Relaxed structures from a DFT study of these cases:
- MoOF4 adsorbed on β-Si3N4(0001) with 6.0 OH and 6.0 NH per nm²
- the reaction O-H* + MoOF4 → O-MoOF3* + HF on β-Si3N4(0001) with 6.0 OH and 6.0 NH per nm²
- the reaction N-H* + MoOF4 → N-MoOF3* + HF on β-Si3N4(0001) with 6.0 OH and 6.0 NH per nm²

They can include metastable forms and reference structures, such as a clean host or a free molecule. Learned potentials proposed many of the starting structures, and made any amorphous part.

A slab (F4H36MoN60O10Si45), relaxed in r2SCAN+rVV10 with the first 60 atoms held:
156
Lattice="13.1581 0 0 -6.5791 11.3953 0 0 0 27.5" pbc="T T F"
H 10.907 0.976 6
H 6.859 1.361 6
H 1.971 1.461 6
H 4.328 4.775 6
H 0.28 5.159 6
H 8.55 5.26 6
H -2.251 8.573 6
H 6.859 8.958 6
H 1.971 9.058 6
H 4.546 1.866 6.36
H -0.657 2.727 6.36
H 9.268 3.005 6.359
H -2.033 5.664 6.36
H 5.922 6.525 6.36
H 2.69 6.803 6.359
H 4.546 9.463 6.36
H -0.657 10.323 6.36
H -3.89 10.602 6.359
N 8.772 0 7.197
Si 10.487 0.212 7.197
Si 7.731 1.378 7.197
Si 1.52 2.207 7.197
N -0.203 2.392 7.197
N 4.609 2.426 7.197
N 8.752 2.779 7.197
N 2.193 3.798 7.197
Si 3.908 4.011 7.197
Si 1.152 5.177 7.197
Si 8.099 6.006 7.197
N -1.97 6.225 7.197
N 6.376 6.19 7.197
N 2.173 6.577 7.197
N -4.386 7.597 7.197
Si -2.672 7.809 7.197
Si 7.731 8.975 7.197
Si 1.52 9.804 7.197
N -0.203 9.989 7.197
N 4.609 10.023 7.197
N -4.406 10.375 7.197
N 4.386 0 8.649
N 10.985 1.02 8.649
N 1.97 1.372 8.649
N 6.782 1.406 8.649
Si 5.059 1.591 8.649
Si -1.152 2.42 8.649
Si 9.251 3.586 8.649
N -2.193 3.798 8.649
N 4.406 4.818 8.649
N 0.203 5.205 8.649
N 8.549 5.171 8.649
Si -1.52 5.39 8.649
Si 5.427 6.218 8.649
Si 2.672 7.384 8.649
N 4.386 7.597 8.649
N -2.173 8.617 8.649
N 1.97 8.969 8.649
N 6.782 9.003 8.649
Si 5.059 9.188 8.649
Si -1.152 10.017 8.649
Si -3.908 11.183 8.649
N 8.774 -0.001 10.114
Si 10.493 0.201 10.101
Si 7.741 1.388 10.097
Si 1.503 2.208 10.098
N -0.22 2.396 10.1
N 4.616 2.408 10.099
N 8.761 2.794 10.102
N 2.198 3.797 10.127
Si 3.917 3.993 10.093
Si 1.159 5.185 10.102
Si 8.093 6.009 10.103
N -1.961 6.213 10.101
N 6.364 6.198 10.099
N 2.184 6.586 10.101
N -4.389 7.6 10.113
Si -2.669 7.8 10.095
Si 7.737 8.989 10.098
Si 1.504 9.808 10.098
N -0.222 9.988 10.099
N 4.61 10.006 10.097
N -4.403 10.394 10.1
N 6.796 1.39 11.539
N 4.432 4.792 11.545
Si 5.416 6.219 11.548
N -2.199 8.614 11.538
N 1.938 8.973 11.55
N 6.79 9.026 11.547
N 10.997 0.992 11.553
N 1.947 1.383 11.552
Si 5.087 1.57 11.553
Si -1.171 2.407 11.564
Si 9.243 3.602 11.571
N 0.226 5.205 11.564
N 8.534 5.187 11.563
Si -1.503 5.391 11.569
Si 2.659 7.408 11.56
Si 5.068 9.194 11.564
Si -1.171 9.998 11.56
Si -3.917 11.204 11.563
N -2.191 3.802 11.65
N 4.382 7.599 11.656
N -2.199 11.391 11.657
N 8.718 2.727 12.928
N -2.004 6.282 12.929
Si 10.459 0.233 13.028
Si 7.73 1.357 13.013
Si 1.541 2.219 13.018
N -0.158 2.426 12.962
N 4.569 2.424 12.955
Si 3.906 3.991 12.983
Si 1.16 5.159 13.016
Si 8.129 6.018 13.024
N 6.396 6.222 12.99
N 2.181 6.53 12.965
Si -2.7 7.824 13.005
Si 7.721 8.975 13.012
Si 1.526 9.813 13.018
N -0.179 10.003 12.967
N 4.553 10.041 12.967
N -4.414 10.351 12.977
N 8.753 7.615 13.124
N 2.185 11.388 13.139
N 2.22 3.802 13.171
H 4.125 1.802 13.629
H -0.497 3.107 13.639
H 6.131 7.012 13.587
H 4.103 9.418 13.638
H -3.639 10.242 13.632
H -0.489 10.707 13.636
H 2.925 6.532 13.657
H 9.128 3.043 13.799
H -1.908 5.782 13.805
H 5.42 5.282 13.881
O 4.558 4.858 14.239
H 1.868 0.448 14.259
O 10.944 1.051 14.348
O 6.762 1.309 14.329
H 11.864 1.344 14.281
O 2.056 1.398 14.332
H 6.073 1.987 14.309
O 0.134 5.121 14.302
O 8.597 5.145 14.323
H 1.817 8.059 14.318
O -2.263 8.684 14.324
O 6.746 8.911 14.319
H -1.336 8.964 14.278
O 2.038 9 14.337
H 6 9.53 14.264
H 0.595 5.028 15.144
H 8.146 5.353 15.148
F 4.303 7.226 15.362
F 2.511 5.488 15.934
F 6.183 5.648 16.17
Mo 4.328 5.65 16.37
F 4.357 3.848 16.745
O 4.201 6.28 17.896

A slab (F4H36MoN60O10Si45), relaxed in r2SCAN+rVV10 with the first 60 atoms held:
156
Lattice="13.1581 0 0 -6.5791 11.3953 0 0 0 27.5" pbc="T T F"
H 10.907 0.976 6
H 6.859 1.361 6
H 1.971 1.461 6
H 4.328 4.775 6
H 0.28 5.159 6
H 8.55 5.26 6
H -2.251 8.573 6
H 6.859 8.958 6
H 1.971 9.058 6
H 4.546 1.866 6.36
H -0.657 2.727 6.36
H 9.268 3.005 6.359
H -2.033 5.664 6.36
H 5.922 6.525 6.36
H 2.69 6.803 6.359
H 4.546 9.463 6.36
H -0.657 10.323 6.36
H -3.89 10.602 6.359
N 8.772 0 7.197
Si 10.487 0.212 7.197
Si 7.731 1.378 7.197
Si 1.52 2.207 7.197
N -0.203 2.392 7.197
N 4.609 2.426 7.197
N 8.752 2.779 7.197
N 2.193 3.798 7.197
Si 3.908 4.011 7.197
Si 1.152 5.177 7.197
Si 8.099 6.006 7.197
N -1.97 6.225 7.197
N 6.376 6.19 7.197
N 2.173 6.577 7.197
N -4.386 7.597 7.197
Si -2.672 7.809 7.197
Si 7.731 8.975 7.197
Si 1.52 9.804 7.197
N -0.203 9.989 7.197
N 4.609 10.023 7.197
N -4.406 10.375 7.197
N 4.386 0 8.649
N 10.985 1.02 8.649
N 1.97 1.372 8.649
N 6.782 1.406 8.649
Si 5.059 1.591 8.649
Si -1.152 2.42 8.649
Si 9.251 3.586 8.649
N -2.193 3.798 8.649
N 4.406 4.818 8.649
N 0.203 5.205 8.649
N 8.549 5.171 8.649
Si -1.52 5.39 8.649
Si 5.427 6.218 8.649
Si 2.672 7.384 8.649
N 4.386 7.597 8.649
N -2.173 8.617 8.649
N 1.97 8.969 8.649
N 6.782 9.003 8.649
Si 5.059 9.188 8.649
Si -1.152 10.017 8.649
Si -3.908 11.183 8.649
N 8.772 0.004 10.124
Si 10.491 0.199 10.089
Si 7.736 1.393 10.1
Si 1.508 2.209 10.099
N -0.219 2.399 10.097
N 4.612 2.406 10.101
N 8.761 2.793 10.101
N 2.196 3.795 10.115
Si 3.915 3.997 10.101
Si 1.161 5.184 10.097
Si 8.08 6.009 10.097
N -1.964 6.209 10.098
N 6.355 6.193 10.102
N 2.18 6.592 10.103
N -4.384 7.595 10.111
Si -2.666 7.796 10.097
Si 7.742 8.983 10.098
Si 1.507 9.807 10.102
N -0.219 9.996 10.101
N 4.619 10.011 10.098
N -4.394 10.387 10.103
N 10.986 1.013 11.535
Si -1.171 2.425 11.546
N 0.212 5.181 11.538
N 8.517 5.178 11.548
N -2.162 8.595 11.546
N 6.803 9.007 11.549
N 1.927 1.369 11.555
N 6.796 1.427 11.553
Si 5.07 1.588 11.568
Si 9.234 3.612 11.562
N 4.409 4.794 11.553
Si -1.499 5.39 11.56
Si 5.406 6.203 11.569
Si 2.66 7.404 11.571
N 1.961 8.99 11.557
Si 5.085 9.179 11.557
Si -1.161 10.003 11.566
Si -3.922 11.196 11.572
N 10.955 3.806 11.661
N 4.385 7.599 11.654
N -2.198 11.393 11.672
N 2.123 6.539 12.932
N 4.581 10.065 12.929
Si 10.464 0.21 12.97
Si 7.722 1.369 13.021
Si 1.527 2.212 13.022
N -0.198 2.415 12.99
N 4.552 2.449 12.965
N 8.745 2.742 12.968
Si 3.872 4.033 13.026
Si 1.146 5.163 13.011
Si 8.113 6.02 13.014
N -2.003 6.249 12.964
N 6.41 6.213 12.971
Si -2.687 7.819 13.009
Si 7.724 8.949 13.021
Si 1.55 9.811 13.023
N -0.153 10.019 12.967
N -4.421 10.334 12.984
N 2.174 3.791 13.131
N -4.381 7.595 13.116
N 8.777 0.017 13.17
H 4.099 1.829 13.636
H -0.444 3.204 13.596
H -2.444 5.629 13.641
H -3.651 10.244 13.647
H -0.472 10.717 13.637
H 9.487 2.707 13.662
H 6.077 6.884 13.661
H 4.396 9.465 13.725
H 2.517 6.864 13.807
H 11.937 1.526 13.918
O 11.068 1.103 14.238
H 1.826 0.448 14.294
O 6.744 1.325 14.327
O 2.038 1.393 14.334
H 6.013 1.96 14.257
H 8.397 4.276 14.324
O 0.171 5.092 14.319
H 5.259 5.148 14.299
O 8.643 5.211 14.331
H -0.516 5.774 14.305
O -2.239 8.689 14.316
O 6.767 8.85 14.337
O 2.046 8.946 14.321
H -1.311 8.967 14.268
O 4.341 4.849 14.352
H 6.457 9.663 14.754
H 2.364 9.48 15.059
F 6.127 11.142 15.873
F 3.643 10.585 15.96
F -0.959 2.252 16.314
F 9.634 1.67 16.435
Mo 11.207 0.711 16.486
O 11.337 0.421 18.112

A slab (F4H36MoN60O10Si45), relaxed in r2SCAN+rVV10 with the first 60 atoms held:
156
Lattice="13.1581 0 0 -6.5791 11.3953 0 0 0 27.5" pbc="T T F"
H 10.907 0.976 6
H 6.859 1.361 6
H 1.971 1.461 6
H 4.328 4.775 6
H 0.28 5.159 6
H 8.55 5.26 6
H -2.251 8.573 6
H 6.859 8.958 6
H 1.971 9.058 6
H 4.546 1.866 6.36
H -0.657 2.727 6.36
H 9.268 3.005 6.359
H -2.033 5.664 6.36
H 5.922 6.525 6.36
H 2.69 6.803 6.359
H 4.546 9.463 6.36
H -0.657 10.323 6.36
H -3.89 10.602 6.359
N 8.772 0 7.197
Si 10.487 0.212 7.197
Si 7.731 1.378 7.197
Si 1.52 2.207 7.197
N -0.203 2.392 7.197
N 4.609 2.426 7.197
N 8.752 2.779 7.197
N 2.193 3.798 7.197
Si 3.908 4.011 7.197
Si 1.152 5.177 7.197
Si 8.099 6.006 7.197
N -1.97 6.225 7.197
N 6.376 6.19 7.197
N 2.173 6.577 7.197
N -4.386 7.597 7.197
Si -2.672 7.809 7.197
Si 7.731 8.975 7.197
Si 1.52 9.804 7.197
N -0.203 9.989 7.197
N 4.609 10.023 7.197
N -4.406 10.375 7.197
N 4.386 0 8.649
N 10.985 1.02 8.649
N 1.97 1.372 8.649
N 6.782 1.406 8.649
Si 5.059 1.591 8.649
Si -1.152 2.42 8.649
Si 9.251 3.586 8.649
N -2.193 3.798 8.649
N 4.406 4.818 8.649
N 0.203 5.205 8.649
N 8.549 5.171 8.649
Si -1.52 5.39 8.649
Si 5.427 6.218 8.649
Si 2.672 7.384 8.649
N 4.386 7.597 8.649
N -2.173 8.617 8.649
N 1.97 8.969 8.649
N 6.782 9.003 8.649
Si 5.059 9.188 8.649
Si -1.152 10.017 8.649
Si -3.908 11.183 8.649
N 8.772 0 10.116
Si 10.493 0.2 10.099
Si 7.739 1.389 10.098
Si 1.504 2.208 10.099
N -0.221 2.396 10.101
N 4.615 2.409 10.101
N 8.766 2.79 10.1
N 2.194 3.797 10.116
Si 3.913 3.996 10.098
Si 1.162 5.187 10.099
Si 8.082 6.008 10.096
N -1.965 6.208 10.099
N 6.358 6.195 10.099
N 2.186 6.589 10.099
N 8.771 7.596 10.125
Si -2.665 7.796 10.1
Si 7.74 8.989 10.1
Si 1.503 9.807 10.097
N -0.223 9.995 10.101
N 4.617 10.008 10.1
N -4.393 10.389 10.101
N 4.415 4.795 11.547
N 1.942 8.975 11.546
N 10.991 0.999 11.551
N 1.939 1.377 11.552
N 6.801 1.434 11.55
Si 5.079 1.59 11.567
Si -1.161 2.407 11.567
Si 9.255 3.603 11.556
N 0.224 5.223 11.551
N 8.518 5.171 11.551
Si -1.494 5.39 11.562
Si 5.407 6.207 11.558
Si 2.662 7.406 11.562
N -2.171 8.594 11.55
N 6.802 9.021 11.553
Si 5.08 9.184 11.563
Si -1.169 10.002 11.565
Si -3.916 11.203 11.567
N 4.385 0.003 11.665
N -2.189 3.801 11.654
N 4.383 7.6 11.656
Si 10.473 0.219 13.018
Si 7.73 1.359 13.019
Si 1.533 2.222 13.019
N -0.17 2.422 12.974
N 4.574 2.453 12.969
N 8.758 2.748 12.983
Si 3.889 4.024 13.015
Si 1.154 5.162 13.02
Si 8.102 6.029 12.999
N 6.406 6.233 12.959
N -2.002 6.254 12.954
N 2.177 6.538 12.968
Si -2.683 7.82 13.026
Si 7.729 8.956 13.025
Si 1.538 9.819 13.012
N -0.165 10.019 12.966
N 4.569 10.04 12.967
N -4.402 10.327 12.97
N 8.774 0.005 13.129
N 2.194 3.801 13.132
N 8.772 7.59 13.174
H 4.126 1.834 13.645
H 9.544 2.625 13.629
H 2.942 6.454 13.637
H 6.092 6.934 13.63
H 4.111 9.421 13.636
H -3.635 10.244 13.637
H -0.472 10.728 13.632
H -0.498 3.108 13.656
H -2.322 5.623 13.684
H 8.404 4.11 13.959
H -1.316 9.021 14.243
H 1.863 0.453 14.277
O 10.901 1.073 14.335
O 6.753 1.299 14.321
O 2.067 1.399 14.323
H 11.808 1.41 14.31
H 6.054 1.969 14.308
O 4.333 4.895 14.322
O 8.52 5.058 14.273
H 5.257 5.181 14.292
H 1.868 8.051 14.265
O -2.236 8.721 14.308
O 6.75 8.913 14.328
O 2.068 8.998 14.318
H 6.03 9.561 14.273
O 0.218 5.109 14.351
H -0.472 5.781 14.407
F 10.767 3.91 15.146
F -2.747 6.307 15.841
F 8.526 3.223 16.17
Mo 9.579 4.73 16.364
F 8.128 5.704 16.93
O 10.347 4.412 17.795

A slab (F4H36MoN60O10Si45), relaxed in r2SCAN+rVV10 with the first 60 atoms held:
156
Lattice="13.1581 0 0 -6.5791 11.3953 0 0 0 27.5" pbc="T T F"
H 10.907 0.976 6
H 6.859 1.361 6
H 1.971 1.461 6
H 4.328 4.775 6
H 0.28 5.159 6
H 8.55 5.26 6
H -2.251 8.573 6
H 6.859 8.958 6
H 1.971 9.058 6
H 4.546 1.866 6.36
H -0.657 2.727 6.36
H 9.268 3.005 6.359
H -2.033 5.664 6.36
H 5.922 6.525 6.36
H 2.69 6.803 6.359
H 4.546 9.463 6.36
H -0.657 10.323 6.36
H -3.89 10.602 6.359
N 8.772 0 7.197
Si 10.487 0.212 7.197
Si 7.731 1.378 7.197
Si 1.52 2.207 7.197
N -0.203 2.392 7.197
N 4.609 2.426 7.197
N 8.752 2.779 7.197
N 2.193 3.798 7.197
Si 3.908 4.011 7.197
Si 1.152 5.177 7.197
Si 8.099 6.006 7.197
N -1.97 6.225 7.197
N 6.376 6.19 7.197
N 2.173 6.577 7.197
N -4.386 7.597 7.197
Si -2.672 7.809 7.197
Si 7.731 8.975 7.197
Si 1.52 9.804 7.197
N -0.203 9.989 7.197
N 4.609 10.023 7.197
N -4.406 10.375 7.197
N 4.386 0 8.649
N 10.985 1.02 8.649
N 1.97 1.372 8.649
N 6.782 1.406 8.649
Si 5.059 1.591 8.649
Si -1.152 2.42 8.649
Si 9.251 3.586 8.649
N -2.193 3.798 8.649
N 4.406 4.818 8.649
N 0.203 5.205 8.649
N 8.549 5.171 8.649
Si -1.52 5.39 8.649
Si 5.427 6.218 8.649
Si 2.672 7.384 8.649
N 4.386 7.597 8.649
N -2.173 8.617 8.649
N 1.97 8.969 8.649
N 6.782 9.003 8.649
Si 5.059 9.188 8.649
Si -1.152 10.017 8.649
Si -3.908 11.183 8.649
N 8.775 -0.001 10.113
Si 10.493 0.201 10.101
Si 7.741 1.388 10.097
Si 1.503 2.208 10.098
N -0.22 2.396 10.099
N 4.616 2.408 10.099
N 8.761 2.794 10.101
N 2.198 3.797 10.126
Si 3.917 3.993 10.093
Si 1.16 5.184 10.102
Si 8.093 6.009 10.103
N -1.96 6.214 10.101
N 6.363 6.197 10.099
N 2.184 6.587 10.101
N 8.769 7.599 10.112
Si -2.669 7.8 10.095
Si 7.736 8.989 10.098
Si 1.504 9.808 10.098
N -0.222 9.988 10.099
N 4.611 10.006 10.097
N -4.403 10.394 10.1
N 6.796 1.39 11.539
N 4.431 4.792 11.546
Si 5.416 6.218 11.549
N -2.199 8.615 11.538
N 1.938 8.973 11.55
N 6.79 9.025 11.548
N 10.997 0.993 11.553
N 1.946 1.383 11.552
Si 5.087 1.571 11.553
Si -1.171 2.407 11.564
Si 9.244 3.602 11.571
N -2.19 3.802 11.65
N 0.227 5.204 11.563
N 8.535 5.186 11.562
Si -1.502 5.391 11.568
Si 2.659 7.408 11.56
Si 5.069 9.193 11.565
Si -1.172 9.999 11.559
Si -3.917 11.204 11.563
N 4.382 7.599 11.655
N -2.199 11.392 11.657
N 8.719 2.728 12.927
N -2 6.284 12.927
Si 10.459 0.233 13.029
Si 7.73 1.358 13.013
Si 1.541 2.219 13.019
N -0.158 2.426 12.962
N 4.569 2.425 12.955
Si 3.906 3.992 12.985
Si 1.16 5.159 13.016
Si 8.13 6.018 13.022
N 6.398 6.221 12.988
N 2.181 6.53 12.964
Si -2.699 7.824 13.006
Si 7.721 8.974 13.014
Si 1.525 9.813 13.018
N -0.179 10.005 12.966
N 4.555 10.042 12.968
N -4.414 10.35 12.977
N 8.754 7.614 13.129
N 2.184 11.388 13.138
N 2.22 3.803 13.171
H 4.131 1.803 13.632
H -0.497 3.107 13.639
H 6.129 7.004 13.592
H 4.108 9.418 13.641
H -3.641 10.245 13.633
H -0.49 10.71 13.635
H 2.923 6.537 13.659
H 9.126 3.045 13.799
H -1.901 5.783 13.802
H 5.422 5.269 13.893
O 4.558 4.853 14.246
H 1.865 0.449 14.261
O 10.944 1.052 14.348
O 6.764 1.31 14.33
H 11.863 1.346 14.28
O 2.055 1.399 14.333
H 6.082 1.994 14.318
O 0.133 5.12 14.301
O 8.603 5.138 14.316
H 1.817 8.06 14.319
O -2.26 8.683 14.325
O 6.747 8.912 14.321
H -1.333 8.964 14.277
O 2.034 9.002 14.338
H 6 9.53 14.265
H 0.595 5.034 15.142
H 8.267 5.439 15.166
F 4.276 7.249 15.301
F 2.495 5.515 15.916
F 6.162 5.713 16.168
Mo 4.309 5.704 16.36
F 4.348 3.914 16.784
O 4.165 6.38 17.865

A slab (F4H36MoN60O10Si45), relaxed in r2SCAN+rVV10 with the first 60 atoms held:
156
Lattice="13.1581 0 0 -6.5791 11.3953 0 0 0 27.5" pbc="T T F"
H 10.907 0.976 6
H 6.859 1.361 6
H 1.971 1.461 6
H 4.328 4.775 6
H 0.28 5.159 6
H 8.55 5.26 6
H -2.251 8.573 6
H 6.859 8.958 6
H 1.971 9.058 6
H 4.546 1.866 6.36
H -0.657 2.727 6.36
H 9.268 3.005 6.359
H -2.033 5.664 6.36
H 5.922 6.525 6.36
H 2.69 6.803 6.359
H 4.546 9.463 6.36
H -0.657 10.323 6.36
H -3.89 10.602 6.359
N 8.772 0 7.197
Si 10.487 0.212 7.197
Si 7.731 1.378 7.197
Si 1.52 2.207 7.197
N -0.203 2.392 7.197
N 4.609 2.426 7.197
N 8.752 2.779 7.197
N 2.193 3.798 7.197
Si 3.908 4.011 7.197
Si 1.152 5.177 7.197
Si 8.099 6.006 7.197
N -1.97 6.225 7.197
N 6.376 6.19 7.197
N 2.173 6.577 7.197
N -4.386 7.597 7.197
Si -2.672 7.809 7.197
Si 7.731 8.975 7.197
Si 1.52 9.804 7.197
N -0.203 9.989 7.197
N 4.609 10.023 7.197
N -4.406 10.375 7.197
N 4.386 0 8.649
N 10.985 1.02 8.649
N 1.97 1.372 8.649
N 6.782 1.406 8.649
Si 5.059 1.591 8.649
Si -1.152 2.42 8.649
Si 9.251 3.586 8.649
N -2.193 3.798 8.649
N 4.406 4.818 8.649
N 0.203 5.205 8.649
N 8.549 5.171 8.649
Si -1.52 5.39 8.649
Si 5.427 6.218 8.649
Si 2.672 7.384 8.649
N 4.386 7.597 8.649
N -2.173 8.617 8.649
N 1.97 8.969 8.649
N 6.782 9.003 8.649
Si 5.059 9.188 8.649
Si -1.152 10.017 8.649
Si -3.908 11.183 8.649
N 8.772 0 10.119
Si 10.493 0.198 10.099
Si 7.74 1.391 10.098
Si 1.504 2.209 10.097
N -0.221 2.396 10.1
N 4.614 2.409 10.101
N 8.766 2.791 10.1
N 2.192 3.798 10.116
Si 3.912 3.997 10.099
Si 1.16 5.189 10.097
Si 8.084 6.008 10.097
N -1.966 6.207 10.1
N 6.358 6.194 10.098
N 2.186 6.589 10.1
N -4.386 7.597 10.119
Si -2.665 7.796 10.098
Si 7.74 8.988 10.099
Si 1.505 9.806 10.098
N -0.221 9.996 10.1
N 4.614 10.005 10.101
N -4.392 10.388 10.1
N 10.996 0.993 11.55
N 1.944 1.375 11.547
N 4.409 4.796 11.549
N 0.219 5.226 11.547
N 8.53 5.176 11.547
N -2.161 8.593 11.549
N 1.943 8.973 11.549
N 6.801 1.429 11.551
Si 5.081 1.591 11.566
Si -1.164 2.403 11.565
Si 9.246 3.604 11.564
Si -1.501 5.386 11.563
Si 5.414 6.202 11.562
Si 2.664 7.403 11.564
N 6.799 9.027 11.552
Si 5.078 9.183 11.566
Si -1.164 10.004 11.564
Si -3.913 11.202 11.563
N 4.387 0.003 11.665
N -2.191 3.797 11.664
N 4.385 7.596 11.663
N 6.419 6.212 12.949
Si 10.472 0.221 13.018
Si 7.734 1.36 13.017
Si 1.538 2.217 13.013
N -0.167 2.414 12.97
N 4.576 2.452 12.975
N 8.759 2.736 12.971
Si 3.89 4.025 13.017
Si 1.151 5.156 13.013
Si 8.115 6.018 13.008
N -2.01 6.244 12.969
N 2.175 6.532 12.969
Si -2.686 7.821 13.016
Si 7.732 8.955 13.016
Si 1.538 9.815 13.016
N -0.165 10.019 12.97
N 4.573 10.041 12.974
N -4.401 10.33 12.969
N 8.774 0 13.142
N 2.191 3.797 13.131
N -4.383 7.598 13.141
H 4.111 1.832 13.639
H 9.526 2.648 13.637
H -0.472 3.126 13.635
H -2.471 5.624 13.634
H 2.942 6.444 13.636
H 4.112 9.421 13.64
H -3.632 10.24 13.633
H -0.47 10.731 13.633
H 6.074 6.841 13.67
H 1.874 0.442 14.25
H -1.31 9.001 14.242
O 10.922 1.091 14.323
O 6.755 1.319 14.322
O 2.067 1.391 14.318
H 11.841 1.396 14.261
H 6.033 1.964 14.256
H 8.44 4.255 14.278
O 4.286 4.887 14.343
O 0.173 5.111 14.319
O 8.639 5.204 14.328
H -0.548 5.757 14.258
H 1.868 8.039 14.255
O -2.226 8.69 14.318
O 6.772 8.92 14.338
O 2.062 8.987 14.321
H 6.04 9.554 14.285
H 5.21 5.14 14.448
F 6.26 6.343 15.886
O 8.747 7.612 16.33
Mo 7.462 6.987 17.154
F 7.859 5.213 17.446
F 6.264 8.366 17.37
F 7.887 7.242 18.924

A slab (F4H36MoN60O10Si45), relaxed in r2SCAN+rVV10 with the first 60 atoms held:
156
Lattice="13.1581 0 0 -6.5791 11.3953 0 0 0 27.5" pbc="T T F"
H 10.907 0.976 6
H 6.859 1.361 6
H 1.971 1.461 6
H 4.328 4.775 6
H 0.28 5.159 6
H 8.55 5.26 6
H -2.251 8.573 6
H 6.859 8.958 6
H 1.971 9.058 6
H 4.546 1.866 6.36
H -0.657 2.727 6.36
H 9.268 3.005 6.359
H -2.033 5.664 6.36
H 5.922 6.525 6.36
H 2.69 6.803 6.359
H 4.546 9.463 6.36
H -0.657 10.323 6.36
H -3.89 10.602 6.359
N 8.772 0 7.197
Si 10.487 0.212 7.197
Si 7.731 1.378 7.197
Si 1.52 2.207 7.197
N -0.203 2.392 7.197
N 4.609 2.426 7.197
N 8.752 2.779 7.197
N 2.193 3.798 7.197
Si 3.908 4.011 7.197
Si 1.152 5.177 7.197
Si 8.099 6.006 7.197
N -1.97 6.225 7.197
N 6.376 6.19 7.197
N 2.173 6.577 7.197
N -4.386 7.597 7.197
Si -2.672 7.809 7.197
Si 7.731 8.975 7.197
Si 1.52 9.804 7.197
N -0.203 9.989 7.197
N 4.609 10.023 7.197
N -4.406 10.375 7.197
N 4.386 0 8.649
N 10.985 1.02 8.649
N 1.97 1.372 8.649
N 6.782 1.406 8.649
Si 5.059 1.591 8.649
Si -1.152 2.42 8.649
Si 9.251 3.586 8.649
N -2.193 3.798 8.649
N 4.406 4.818 8.649
N 0.203 5.205 8.649
N 8.549 5.171 8.649
Si -1.52 5.39 8.649
Si 5.427 6.218 8.649
Si 2.672 7.384 8.649
N 4.386 7.597 8.649
N -2.173 8.617 8.649
N 1.97 8.969 8.649
N 6.782 9.003 8.649
Si 5.059 9.188 8.649
Si -1.152 10.017 8.649
Si -3.908 11.183 8.649
N 8.771 0.003 10.111
Si 10.49 0.2 10.096
Si 7.74 1.392 10.099
Si 1.506 2.212 10.094
N -0.219 2.398 10.098
N 4.613 2.404 10.102
N 8.767 2.793 10.101
N 2.197 3.797 10.11
Si 3.916 3.993 10.098
Si 1.164 5.186 10.096
Si 8.08 6.005 10.099
N -1.96 6.213 10.106
N 6.356 6.197 10.101
N 2.182 6.591 10.101
N 8.771 7.595 10.122
Si -2.669 7.797 10.099
Si 7.738 8.984 10.093
Si 1.508 9.807 10.098
N -0.222 9.984 10.106
N 4.612 10.007 10.098
N -4.393 10.382 10.095
N 10.997 0.998 11.544
N 1.948 1.373 11.539
N 6.8 1.424 11.549
N 4.418 4.789 11.547
N 0.224 5.202 11.544
N 1.966 8.986 11.544
N 6.789 9.019 11.538
Si -3.91 11.202 11.549
Si 5.083 1.582 11.568
Si -1.162 2.407 11.562
Si 9.247 3.603 11.568
N 8.522 5.173 11.551
Si -1.489 5.386 11.569
Si 5.407 6.203 11.564
Si 2.652 7.403 11.573
N -2.187 8.605 11.563
Si 5.064 9.183 11.561
Si -1.152 9.997 11.58
N -2.19 3.802 11.669
N 4.377 7.594 11.669
N -2.19 11.388 11.671
N -4.42 10.329 12.947
Si 10.471 0.227 13.011
Si 7.727 1.354 13.02
Si 1.541 2.21 13.006
N -0.163 2.405 12.966
N 4.578 2.444 12.97
N 8.753 2.736 12.97
Si 3.894 4.018 13.013
Si 1.154 5.138 13.011
Si 8.105 6 13.018
N 6.405 6.211 12.969
N -1.983 6.266 12.965
N 2.144 6.528 12.963
Si -2.705 7.794 12.988
Si 7.714 8.953 12.995
Si 1.546 9.816 13.015
N -0.152 9.952 12.966
N 4.581 10.048 12.971
N 8.778 0.006 13.118
N 2.202 3.783 13.115
N 8.754 7.592 13.137
H 4.134 1.824 13.646
H 9.518 2.646 13.638
H -0.467 3.112 13.636
H 6.091 6.907 13.643
H 4.107 9.431 13.632
H -3.673 10.34 13.634
H -2.297 5.653 13.714
H 2.857 6.53 13.688
H -0.55 10.422 13.774
H 11.841 1.402 14.249
H 1.785 0.462 14.302
O 10.923 1.094 14.318
O 6.77 1.327 14.336
O 2.059 1.389 14.322
H 6.049 1.972 14.281
H 8.449 4.243 14.278
O 4.336 4.876 14.328
O 0.194 4.995 14.324
H 5.257 5.173 14.279
O 8.626 5.196 14.335
O 6.767 8.927 14.325
O 2.156 9.051 14.323
H 6.031 9.558 14.256
O -2.355 8.63 14.423
H 1.739 8.205 14.52
H -0.27 5.795 14.591
H -3.203 8.667 14.893
F 0.111 7.562 15.328
F -0.542 9.954 16.022
F -2.024 6.657 16.288
Mo -1.158 8.285 16.503
F -2.787 9.024 16.985
O -0.425 8.075 17.969
